Relaxed structures from a DFT study of CCCCC adsorbed on Si-terminated tetragonal MoSi2(112)

They can include metastable forms and reference structures, such as a clean host or a free molecule. Learned potentials proposed many of the starting structures, and made any amorphous part.

A slab (C5Mo24Si60), relaxed in rev-vdW-DF2 with the first 48 atoms held:
89
Lattice="12.8556 0 0 -3.222 9.6417 0 0 0 22.5" pbc="T T F"
Si 3.178 3.18 6
Si 9.606 3.18 6
Si -0.039 6.394 6
Si 6.389 6.394 6
Si 3.172 9.608 6
Si 9.6 9.608 6
Si 5.609 2.397 6.673
Si 12.036 2.397 6.673
Si 2.392 5.611 6.673
Si 8.82 5.611 6.673
Si -0.825 8.825 6.673
Si 5.603 8.825 6.673
Mo 1.581 1.583 7.321
Mo 8.009 1.583 7.321
Mo 4.793 4.797 7.321
Mo 11.22 4.797 7.321
Mo 1.576 8.011 7.321
Mo 8.004 8.011 7.321
Si 3.982 0.769 7.968
Si 10.41 0.769 7.968
Si 0.765 3.983 7.968
Si 7.193 3.983 7.968
Si 3.977 7.197 7.968
Si 10.404 7.197 7.968
Si 3.196 3.199 8.641
Si 9.624 3.199 8.641
Si -0.02 6.413 8.641
Si 6.407 6.413 8.641
Si 3.191 9.627 8.641
Si 9.619 9.627 8.641
Mo 5.597 2.385 9.289
Mo 12.024 2.385 9.289
Mo 2.38 5.599 9.289
Mo 8.808 5.599 9.289
Mo -0.836 8.813 9.289
Mo 5.591 8.813 9.289
Si 1.57 1.571 9.937
Si 7.997 1.571 9.937
Si 4.781 4.785 9.937
Si 11.209 4.785 9.937
Si 1.564 7.999 9.937
Si 7.992 7.999 9.937
Si 4 0.787 10.609
Si 10.428 0.787 10.609
Si 0.784 4.001 10.609
Si 7.212 4.001 10.609
Si 3.995 7.215 10.609
Si 10.423 7.215 10.609
Mo 3.204 3.196 11.244
Mo 9.608 3.182 11.239
Mo -0.022 6.396 11.291
Mo 6.401 6.416 11.268
Mo 3.183 9.617 11.257
Mo 9.604 9.627 11.287
Si 5.6 2.423 11.841
Si 5.603 8.829 11.839
Si 12.033 2.382 11.888
Si 2.402 5.653 11.851
Si -0.808 8.792 11.928
Si 8.819 5.577 11.955
Si 1.613 1.622 12.546
Si 7.966 1.559 12.599
Si 11.217 4.754 12.625
Si 7.987 8.033 12.602
Si 4.799 4.793 12.718
Si 1.524 7.979 12.894
Mo 0.877 3.977 13.113
Mo 4.018 0.819 13.166
Mo 10.42 0.877 13.196
Mo 7.174 3.998 13.153
Mo 4.054 7.241 13.183
Mo 10.423 7.214 13.181
Si 3.202 3.135 13.838
Si 6.469 6.426 13.84
Si 3.174 9.588 13.859
Si 9.325 3.031 13.983
Si 0.216 6.235 14.025
Si 12.584 0.025 14.18
Si 5.781 2.326 14.311
Si 2.645 5.485 14.315
Si 5.65 8.915 14.316
Si -0.92 2.819 14.385
Si -1.07 9.406 14.445
C 10.631 4.136 14.648
Si 8.72 6.387 14.901
C 10.453 5.522 14.954
C -1.347 6.517 15.055
C 9.588 8.045 15.13
C -1.82 7.873 15.239

A slab (C5Mo24Si60), relaxed in rev-vdW-DF2 with the first 48 atoms held:
89
Lattice="12.8556 0 0 -3.222 9.6417 0 0 0 22.5" pbc="T T F"
Si 3.178 3.18 6
Si 9.606 3.18 6
Si -0.039 6.394 6
Si 6.389 6.394 6
Si 3.172 9.608 6
Si 9.6 9.608 6
Si 5.609 2.397 6.673
Si 12.036 2.397 6.673
Si 2.392 5.611 6.673
Si 8.82 5.611 6.673
Si -0.825 8.825 6.673
Si 5.603 8.825 6.673
Mo 1.581 1.583 7.321
Mo 8.009 1.583 7.321
Mo 4.793 4.797 7.321
Mo 11.22 4.797 7.321
Mo 1.576 8.011 7.321
Mo 8.004 8.011 7.321
Si 3.982 0.769 7.968
Si 10.41 0.769 7.968
Si 0.765 3.983 7.968
Si 7.193 3.983 7.968
Si 3.977 7.197 7.968
Si 10.404 7.197 7.968
Si 3.196 3.199 8.641
Si 9.624 3.199 8.641
Si -0.02 6.413 8.641
Si 6.407 6.413 8.641
Si 3.191 9.627 8.641
Si 9.619 9.627 8.641
Mo 5.597 2.385 9.289
Mo 12.024 2.385 9.289
Mo 2.38 5.599 9.289
Mo 8.808 5.599 9.289
Mo -0.836 8.813 9.289
Mo 5.591 8.813 9.289
Si 1.57 1.571 9.937
Si 7.997 1.571 9.937
Si 4.781 4.785 9.937
Si 11.209 4.785 9.937
Si 1.564 7.999 9.937
Si 7.992 7.999 9.937
Si 4 0.787 10.609
Si 10.428 0.787 10.609
Si 0.784 4.001 10.609
Si 7.212 4.001 10.609
Si 3.995 7.215 10.609
Si 10.423 7.215 10.609
Mo 3.203 3.201 11.247
Mo 6.403 6.394 11.248
Mo 9.62 3.191 11.287
Mo -0.021 6.412 11.299
Mo 3.17 9.618 11.276
Mo 9.612 9.614 11.278
Si 5.587 8.846 11.849
Si 5.58 2.419 11.866
Si 2.386 5.606 11.909
Si 8.836 5.591 11.855
Si -0.836 8.824 11.886
Si 12.052 2.344 11.996
Si 1.643 1.627 12.465
Si 4.851 4.827 12.589
Si 7.962 7.969 12.557
Si 8.01 1.573 12.727
Si 11.245 4.796 12.709
Si 1.565 8.016 12.766
Mo 4.006 0.848 13.171
Mo 10.402 0.761 13.168
Mo 0.848 3.972 13.161
Mo 7.234 4.023 13.2
Mo 4.019 7.226 13.156
Mo 10.415 7.225 13.177
Si 9.646 3.195 13.864
Si 6.385 6.379 13.851
Si 3.2 9.559 13.867
Si -0.121 6.597 13.969
Si 9.228 9.262 14.121
Si 5.782 2.289 14.326
Si 3.086 3.074 14.312
Si 8.823 5.694 14.345
Si 5.747 8.745 14.32
Si 2.747 5.472 14.433
Si -0.951 9.136 14.386
Si -0.898 2.835 14.727
C 0.91 5.387 14.951
C 0.851 0.435 15.195
C 0.627 1.761 15.293
C 1.439 2.965 15.266
C 0.489 4.089 15.348

A slab (C5Mo24Si60), relaxed in rev-vdW-DF2 with the first 48 atoms held:
89
Lattice="12.8556 0 0 -3.222 9.6417 0 0 0 22.5" pbc="T T F"
Si 3.178 3.18 6
Si 9.606 3.18 6
Si -0.039 6.394 6
Si 6.389 6.394 6
Si 3.172 9.608 6
Si 9.6 9.608 6
Si 5.609 2.397 6.673
Si 12.036 2.397 6.673
Si 2.392 5.611 6.673
Si 8.82 5.611 6.673
Si -0.825 8.825 6.673
Si 5.603 8.825 6.673
Mo 1.581 1.583 7.321
Mo 8.009 1.583 7.321
Mo 4.793 4.797 7.321
Mo 11.22 4.797 7.321
Mo 1.576 8.011 7.321
Mo 8.004 8.011 7.321
Si 3.982 0.769 7.968
Si 10.41 0.769 7.968
Si 0.765 3.983 7.968
Si 7.193 3.983 7.968
Si 3.977 7.197 7.968
Si 10.404 7.197 7.968
Si 3.196 3.199 8.641
Si 9.624 3.199 8.641
Si -0.02 6.413 8.641
Si 6.407 6.413 8.641
Si 3.191 9.627 8.641
Si 9.619 9.627 8.641
Mo 5.597 2.385 9.289
Mo 12.024 2.385 9.289
Mo 2.38 5.599 9.289
Mo 8.808 5.599 9.289
Mo -0.836 8.813 9.289
Mo 5.591 8.813 9.289
Si 1.57 1.571 9.937
Si 7.997 1.571 9.937
Si 4.781 4.785 9.937
Si 11.209 4.785 9.937
Si 1.564 7.999 9.937
Si 7.992 7.999 9.937
Si 4 0.787 10.609
Si 10.428 0.787 10.609
Si 0.784 4.001 10.609
Si 7.212 4.001 10.609
Si 3.995 7.215 10.609
Si 10.423 7.215 10.609
Mo 3.18 3.186 11.219
Mo 9.616 3.201 11.268
Mo -0.018 6.393 11.272
Mo 6.407 6.387 11.303
Mo 3.177 9.628 11.272
Mo 9.605 9.624 11.275
Si 5.601 2.347 11.903
Si 12.032 2.432 11.864
Si 2.387 5.596 11.927
Si 8.823 5.618 11.889
Si -0.831 8.823 11.851
Si 5.623 8.8 11.935
Si 4.756 4.824 12.441
Si 8.031 1.635 12.537
Si 1.571 7.996 12.568
Si 1.558 1.54 12.667
Si -1.601 4.8 12.738
Si 7.995 8.04 12.803
Mo 4.007 0.811 13.185
Mo 10.425 0.846 13.189
Mo 0.845 4.027 13.231
Mo 7.135 3.971 13.225
Mo -2.383 7.221 13.162
Mo 4.012 7.208 13.16
Si 3.165 3.09 13.798
Si 0.024 6.452 13.85
Si 9.588 3.164 13.858
Si 9.613 9.554 13.9
Si 6.816 6.358 14.009
Si 2.866 9.467 14.224
Si -0.556 2.285 14.332
C 4.74 4.187 14.273
Si -0.695 8.798 14.344
Si 9.103 5.49 14.438
Si 5.606 2.456 14.523
Si 5.276 9.419 14.461
C 4.314 5.466 14.83
Si 2.471 6.05 14.801
C 5.229 6.549 14.999
C 3.144 7.83 15.154
C 4.612 7.828 15.237
